Relaxed structures from a DFT study of Nb(CH3)3 adsorbed on Si-terminated NbSi2(10-12)

They can include metastable forms and reference structures, such as a clean host or a free molecule. Learned potentials proposed many of the starting structures, and made any amorphous part.

A slab (C3H9Nb28Si60), relaxed in rev-vdW-DF2 with the first 45 atoms held:
100
Lattice="14.3393 0 0 -4.658 10.7008 0 0 0 25" pbc="T T F"
Si 10.837 1.617 6
Si 6.56 2.243 6.037
Si -0.275 5.184 6
Si 9.787 5.81 6.037
Si 2.952 8.751 6
Si -1.325 9.377 6.037
Si 13.782 0.504 6.487
Si 2.67 4.071 6.487
Si 5.897 7.638 6.487
Nb 8.364 0.541 6.881
Si 4.105 1.081 6.863
Nb 11.592 4.108 6.881
Si 7.332 4.648 6.863
Nb 0.479 7.674 6.881
Si 10.559 8.215 6.863
Nb 0.284 2.986 7.313
Nb 3.511 6.553 7.313
Nb 6.738 10.12 7.313
Nb 1.702 0.082 7.744
Nb 4.929 3.648 7.744
Nb 8.156 7.215 7.744
Si 9.119 3.031 7.763
Si -1.993 6.598 7.763
Si 1.234 10.165 7.763
Si 12.238 1.901 8.138
Si 1.126 5.468 8.138
Si 4.353 9.035 8.138
Si 6.803 2.023 8.588
Si 2.526 2.649 8.626
Si 10.03 5.59 8.588
Si 5.753 6.216 8.626
Si -1.082 9.157 8.588
Si 8.981 9.783 8.626
Si 9.748 0.911 9.076
Si -1.364 4.478 9.076
Si 1.863 8.045 9.076
Nb 4.331 0.947 9.47
Si 0.071 1.487 9.451
Nb 7.558 4.514 9.47
Si 3.298 5.054 9.451
Nb 10.785 8.081 9.47
Si 6.525 8.621 9.451
Nb 10.589 3.393 9.901
Nb -0.523 6.96 9.901
Nb 2.704 10.526 9.901
Nb 12.005 0.48 10.32
Si 5.063 3.418 10.311
Nb 0.884 4.066 10.316
Si 8.32 7.013 10.319
Si -2.806 10.554 10.31
Nb 4.135 7.676 10.446
Si 11.447 5.877 10.746
Si 0.302 9.441 10.698
Si 8.208 2.292 10.752
Si 6.045 5.99 11.113
Si 2.729 2.426 11.228
Si 12.836 3.057 11.155
Si 1.743 6.655 11.214
Si 9.199 9.566 11.233
Si 4.982 10.262 11.179
Si 5.74 1.33 11.72
Si 8.983 4.9 11.655
Si -2.187 8.476 11.693
Nb 0.323 1.366 12.014
Nb 6.811 8.517 12.016
Si 10.424 1.871 12.073
Nb 3.516 4.921 12.052
Si 2.425 9.042 12.116
Si -0.656 5.475 12.227
Nb 3.355 0.207 12.39
Nb 6.531 3.809 12.404
Nb 9.803 7.346 12.411
Si 1.139 3.804 12.944
Nb 0.052 8.026 12.875
Si 12.261 0.274 13.028
Nb 8.038 0.883 12.986
Nb 11.197 4.42 12.971
Si 4.176 2.613 13.204
Si 4.96 6.801 13.168
Si -3.72 9.779 13.214
Si 7.431 6.224 13.258
Si 4.545 9.136 13.271
Si 13.023 2.628 13.537
Si 8.713 3.389 13.568
Si 1.629 6.144 13.6
Si -2.215 6.918 13.585
Si 0.976 10.427 13.584
Nb 10.616 2.021 14.65
H 11.056 5.106 15.104
H 7.715 0.678 15.184
C 8.818 0.829 15.367
C 11.021 4.066 15.53
H 4.497 10.608 15.865
H 8.794 1.653 16.123
H 11.924 3.983 16.15
H 10.122 4.115 16.173
H 11.649 0.107 16.4
C 11.627 1.209 16.462
H 12.662 1.558 16.604
H 11.046 1.486 17.361

A slab (C3H9Nb28Si60), relaxed in rev-vdW-DF2 with the first 45 atoms held:
100
Lattice="14.3393 0 0 -4.658 10.7008 0 0 0 25" pbc="T T F"
Si 10.837 1.617 6
Si 6.56 2.243 6.037
Si -0.275 5.184 6
Si 9.787 5.81 6.037
Si 2.952 8.751 6
Si -1.325 9.377 6.037
Si 13.782 0.504 6.487
Si 2.67 4.071 6.487
Si 5.897 7.638 6.487
Nb 8.364 0.541 6.881
Si 4.105 1.081 6.863
Nb 11.592 4.108 6.881
Si 7.332 4.648 6.863
Nb 0.479 7.674 6.881
Si 10.559 8.215 6.863
Nb 0.284 2.986 7.313
Nb 3.511 6.553 7.313
Nb 6.738 10.12 7.313
Nb 1.702 0.082 7.744
Nb 4.929 3.648 7.744
Nb 8.156 7.215 7.744
Si 9.119 3.031 7.763
Si -1.993 6.598 7.763
Si 1.234 10.165 7.763
Si 12.238 1.901 8.138
Si 1.126 5.468 8.138
Si 4.353 9.035 8.138
Si 6.803 2.023 8.588
Si 2.526 2.649 8.626
Si 10.03 5.59 8.588
Si 5.753 6.216 8.626
Si -1.082 9.157 8.588
Si 8.981 9.783 8.626
Si 9.748 0.911 9.076
Si -1.364 4.478 9.076
Si 1.863 8.045 9.076
Nb 4.331 0.947 9.47
Si 0.071 1.487 9.451
Nb 7.558 4.514 9.47
Si 3.298 5.054 9.451
Nb 10.785 8.081 9.47
Si 6.525 8.621 9.451
Nb 10.589 3.393 9.901
Nb -0.523 6.96 9.901
Nb 2.704 10.526 9.901
Nb 11.99 0.495 10.306
Nb 0.887 4.052 10.32
Si 8.311 6.994 10.321
Nb 4.12 7.631 10.304
Si -2.808 10.556 10.305
Si 5.11 3.451 10.356
Si 11.452 5.871 10.697
Si 0.349 9.426 10.701
Si 8.22 2.292 10.753
Si 2.781 2.429 11.085
Si 12.84 3.038 11.158
Si 1.736 6.608 11.183
Si 4.941 10.202 11.158
Si 5.904 5.992 11.27
Si 9.181 9.587 11.263
Si 5.731 1.378 11.667
Si 8.98 4.879 11.659
Si -2.179 8.465 11.698
Nb 6.761 8.541 12.039
Nb 0.369 1.389 12.071
Nb 3.501 4.898 12.056
Si 10.466 1.884 12.216
Si -0.709 5.475 12.152
Si 2.586 9.038 12.205
Nb 3.355 0.192 12.381
Nb 9.831 7.353 12.384
Nb 6.635 3.814 12.469
Nb 0.072 7.965 12.816
Si 12.319 0.277 12.94
Nb 11.212 4.454 12.851
Si 4.338 7.35 12.935
Nb 7.925 0.924 13.027
Si 1.064 3.857 12.99
Si 7.52 6.266 13.089
Si -3.666 9.746 13.222
Si 3 2.521 13.436
Si 4.972 9.743 13.546
Si 12.935 2.716 13.575
Si 9.001 3.347 13.581
Si 1.657 6.152 13.605
Si -2.19 6.859 13.604
Si 0.916 10.187 13.643
Nb 5.393 1.932 14.259
H 5.413 5.142 14.717
C 5.938 4.178 14.773
H 8.338 0.896 15.251
C 7.35 1.4 15.413
H 5.208 3.592 15.428
H 6.823 4.307 15.416
H 7.594 2.344 15.926
H 6.849 0.71 16.112
H 3.908 0.693 16.296
C 4.324 1.712 16.278
H 3.507 2.413 16.503
H 5.072 1.795 17.085

A slab (C3H9Nb28Si60), relaxed in rev-vdW-DF2 with the first 45 atoms held:
100
Lattice="14.3393 0 0 -4.658 10.7008 0 0 0 25" pbc="T T F"
Si 10.837 1.617 6
Si 6.56 2.243 6.037
Si -0.275 5.184 6
Si 9.787 5.81 6.037
Si 2.952 8.751 6
Si -1.325 9.377 6.037
Si 13.782 0.504 6.487
Si 2.67 4.071 6.487
Si 5.897 7.638 6.487
Nb 8.364 0.541 6.881
Si 4.105 1.081 6.863
Nb 11.592 4.108 6.881
Si 7.332 4.648 6.863
Nb 0.479 7.674 6.881
Si 10.559 8.215 6.863
Nb 0.284 2.986 7.313
Nb 3.511 6.553 7.313
Nb 6.738 10.12 7.313
Nb 1.702 0.082 7.744
Nb 4.929 3.648 7.744
Nb 8.156 7.215 7.744
Si 9.119 3.031 7.763
Si -1.993 6.598 7.763
Si 1.234 10.165 7.763
Si 12.238 1.901 8.138
Si 1.126 5.468 8.138
Si 4.353 9.035 8.138
Si 6.803 2.023 8.588
Si 2.526 2.649 8.626
Si 10.03 5.59 8.588
Si 5.753 6.216 8.626
Si -1.082 9.157 8.588
Si 8.981 9.783 8.626
Si 9.748 0.911 9.076
Si -1.364 4.478 9.076
Si 1.863 8.045 9.076
Nb 4.331 0.947 9.47
Si 0.071 1.487 9.451
Nb 7.558 4.514 9.47
Si 3.298 5.054 9.451
Nb 10.785 8.081 9.47
Si 6.525 8.621 9.451
Nb 10.589 3.393 9.901
Nb -0.523 6.96 9.901
Nb 2.704 10.526 9.901
Si 5.098 3.43 10.327
Nb 0.902 4.068 10.297
Si 8.292 6.984 10.317
Nb 4.109 7.621 10.3
Si -2.786 10.562 10.314
Nb 12.004 0.494 10.406
Si 8.226 2.304 10.728
Si 11.471 5.854 10.693
Si 0.324 9.436 10.712
Si 12.834 3.029 11.126
Si 2.744 2.426 11.219
Si 1.719 6.63 11.17
Si 9.192 9.525 11.195
Si 4.94 10.23 11.209
Si 5.976 6.018 11.295
Si 5.705 1.338 11.721
Si 8.92 4.886 11.719
Si -2.209 8.48 11.78
Nb 0.335 1.401 11.996
Nb 3.526 4.945 12.041
Nb 6.754 8.52 12.025
Si 10.407 1.909 12.154
Si -0.633 5.481 12.207
Si 2.549 9.049 12.172
Nb 3.345 0.208 12.403
Nb 6.582 3.784 12.431
Nb 9.841 7.288 12.379
Nb 11.207 4.447 12.848
Nb 7.959 0.871 12.872
Si 1.191 3.86 12.924
Si 4.291 7.34 12.92
Nb 0.071 8.025 12.872
Si 12.565 0.22 13.159
Si 4.174 2.631 13.21
Si 7.492 6.236 13.332
Si -3.823 9.858 13.381
Si -1.148 2.984 13.508
Si 8.94 3.279 13.621
Si 1.726 6.229 13.583
Si -2.179 6.813 13.616
Si 4.841 9.6 13.588
Si 1.016 10.426 13.6
Nb 8.264 8.529 14.315
C 12.09 0.412 15.046
H 11.129 0.941 15.14
C -3.794 9.749 15.33
H 12.874 0.974 15.577
H -2.821 9.292 15.57
H 7.26 10.157 15.602
H 0.817 0.063 15.752
H 9.806 9.125 15.892
H 6.575 7.519 16.288
C 7.639 7.815 16.311
H 8.229 6.909 16.54
H 7.773 8.532 17.14

A slab (C3H9Nb28Si60), relaxed in rev-vdW-DF2 with the first 45 atoms held:
100
Lattice="14.3393 0 0 -4.658 10.7008 0 0 0 25" pbc="T T F"
Si 10.837 1.617 6
Si 6.56 2.243 6.037
Si -0.275 5.184 6
Si 9.787 5.81 6.037
Si 2.952 8.751 6
Si -1.325 9.377 6.037
Si 13.782 0.504 6.487
Si 2.67 4.071 6.487
Si 5.897 7.638 6.487
Nb 8.364 0.541 6.881
Si 4.105 1.081 6.863
Nb 11.592 4.108 6.881
Si 7.332 4.648 6.863
Nb 0.479 7.674 6.881
Si 10.559 8.215 6.863
Nb 0.284 2.986 7.313
Nb 3.511 6.553 7.313
Nb 6.738 10.12 7.313
Nb 1.702 0.082 7.744
Nb 4.929 3.648 7.744
Nb 8.156 7.215 7.744
Si 9.119 3.031 7.763
Si -1.993 6.598 7.763
Si 1.234 10.165 7.763
Si 12.238 1.901 8.138
Si 1.126 5.468 8.138
Si 4.353 9.035 8.138
Si 6.803 2.023 8.588
Si 2.526 2.649 8.626
Si 10.03 5.59 8.588
Si 5.753 6.216 8.626
Si -1.082 9.157 8.588
Si 8.981 9.783 8.626
Si 9.748 0.911 9.076
Si -1.364 4.478 9.076
Si 1.863 8.045 9.076
Nb 4.331 0.947 9.47
Si 0.071 1.487 9.451
Nb 7.558 4.514 9.47
Si 3.298 5.054 9.451
Nb 10.785 8.081 9.47
Si 6.525 8.621 9.451
Nb 10.589 3.393 9.901
Nb -0.523 6.96 9.901
Nb 2.704 10.526 9.901
Nb 11.997 0.499 10.316
Si 5.093 3.446 10.319
Si 8.307 6.987 10.31
Nb 4.12 7.614 10.319
Si -2.823 10.552 10.311
Nb 0.907 4.109 10.446
Si 8.22 2.309 10.746
Si 11.415 5.874 10.698
Si 0.323 9.426 10.753
Si 2.818 2.423 11.113
Si 12.855 3.088 11.214
Si 5.972 6 11.233
Si 1.755 6.695 11.179
Si 9.184 9.56 11.228
Si 4.95 10.191 11.156
Si 5.755 1.333 11.655
Si 8.925 4.91 11.693
Si -2.145 8.464 11.721
Nb 3.585 4.95 12.016
Nb 6.777 8.5 12.013
Nb 0.289 1.354 12.052
Si -0.802 5.474 12.116
Si 2.54 9.005 12.074
Si 10.455 1.907 12.227
Nb 3.303 0.243 12.404
Nb 6.576 3.779 12.411
Nb 9.81 7.341 12.39
Si 12.252 0.237 12.944
Nb 11.165 4.458 12.874
Nb 7.969 0.852 12.971
Si 4.375 7.408 13.027
Nb 0.153 8.016 12.985
Si 1.733 3.233 13.168
Si 7.393 6.213 13.213
Si -3.709 9.748 13.204
Si 4.204 2.658 13.258
Si 1.319 5.569 13.271
Si 5.137 9.761 13.537
Si 12.742 2.577 13.6
Si 8.898 3.351 13.585
Si -2.25 6.859 13.583
Si 0.827 10.521 13.567
Nb 2.732 9.157 14.651
H 7.815 1.545 15.102
H -0.169 7.811 15.186
C 0.935 7.963 15.368
C 7.79 0.504 15.529
H 1.274 7.042 15.865
H 8.695 0.429 16.148
H 0.911 8.787 16.123
H 6.893 0.546 16.174
H 3.792 7.256 16.398
C 3.75 8.357 16.465
H 4.778 8.723 16.612
H 3.162 8.62 17.363

A slab (C3H9Nb28Si60), relaxed in rev-vdW-DF2 with the first 45 atoms held:
100
Lattice="14.3393 0 0 -4.658 10.7008 0 0 0 25" pbc="T T F"
Si 10.837 1.617 6
Si 6.56 2.243 6.037
Si -0.275 5.184 6
Si 9.787 5.81 6.037
Si 2.952 8.751 6
Si -1.325 9.377 6.037
Si 13.782 0.504 6.487
Si 2.67 4.071 6.487
Si 5.897 7.638 6.487
Nb 8.364 0.541 6.881
Si 4.105 1.081 6.863
Nb 11.592 4.108 6.881
Si 7.332 4.648 6.863
Nb 0.479 7.674 6.881
Si 10.559 8.215 6.863
Nb 0.284 2.986 7.313
Nb 3.511 6.553 7.313
Nb 6.738 10.12 7.313
Nb 1.702 0.082 7.744
Nb 4.929 3.648 7.744
Nb 8.156 7.215 7.744
Si 9.119 3.031 7.763
Si -1.993 6.598 7.763
Si 1.234 10.165 7.763
Si 12.238 1.901 8.138
Si 1.126 5.468 8.138
Si 4.353 9.035 8.138
Si 6.803 2.023 8.588
Si 2.526 2.649 8.626
Si 10.03 5.59 8.588
Si 5.753 6.216 8.626
Si -1.082 9.157 8.588
Si 8.981 9.783 8.626
Si 9.748 0.911 9.076
Si -1.364 4.478 9.076
Si 1.863 8.045 9.076
Nb 4.331 0.947 9.47
Si 0.071 1.487 9.451
Nb 7.558 4.514 9.47
Si 3.298 5.054 9.451
Nb 10.785 8.081 9.47
Si 6.525 8.621 9.451
Nb 10.589 3.393 9.901
Nb -0.523 6.96 9.901
Nb 2.704 10.526 9.901
Nb 12.006 0.495 10.306
Si 5.088 3.436 10.314
Nb 0.893 4.066 10.303
Si 8.306 6.987 10.324
Nb 4.119 7.625 10.309
Si -2.783 10.571 10.332
Si 8.217 2.305 10.709
Si 11.456 5.857 10.704
Si 0.322 9.434 10.754
Si 1.731 6.634 11.15
Si 2.733 2.444 11.237
Si 12.825 3.077 11.173
Si 9.155 9.541 11.234
Si 4.946 10.195 11.178
Si 5.964 6.012 11.267
Si 5.725 1.355 11.65
Si 8.938 4.899 11.708
Si -2.109 8.413 11.723
Nb 0.296 1.427 11.99
Nb 3.56 4.939 12.022
Nb 6.768 8.52 12.04
Si 10.428 1.896 12.2
Si -0.656 5.474 12.183
Si 2.56 9.035 12.24
Nb 6.589 3.784 12.396
Nb 9.852 7.325 12.391
Nb 3.317 0.211 12.472
Nb 11.189 4.426 12.846
Si 12.23 0.243 12.93
Nb 7.959 0.883 12.869
Si 4.376 7.372 12.942
Si 1.15 3.718 12.953
Nb 0.142 7.987 12.958
Si 4.213 2.645 13.199
Si 7.458 6.222 13.218
Si -3.877 9.98 13.243
Si 1.698 5.995 13.495
Si 12.768 2.563 13.575
Si 8.913 3.303 13.614
Si 4.918 9.729 13.58
Si 0.992 10.605 13.593
Si -2.273 6.68 13.726
Nb -1.924 9.057 14.6
H 8.954 9.004 14.922
H 0.962 7.828 15.024
C 9.924 9.499 15.086
C 0.11 8.473 15.372
H 10.486 8.752 15.7
H 9.781 10.398 15.702
H 0.583 9.325 15.878
H -0.388 7.834 16.133
H 2.059 0.316 16.427
C -1.841 10.217 16.478
H -0.87 10.686 16.687
H -2.099 9.563 17.334
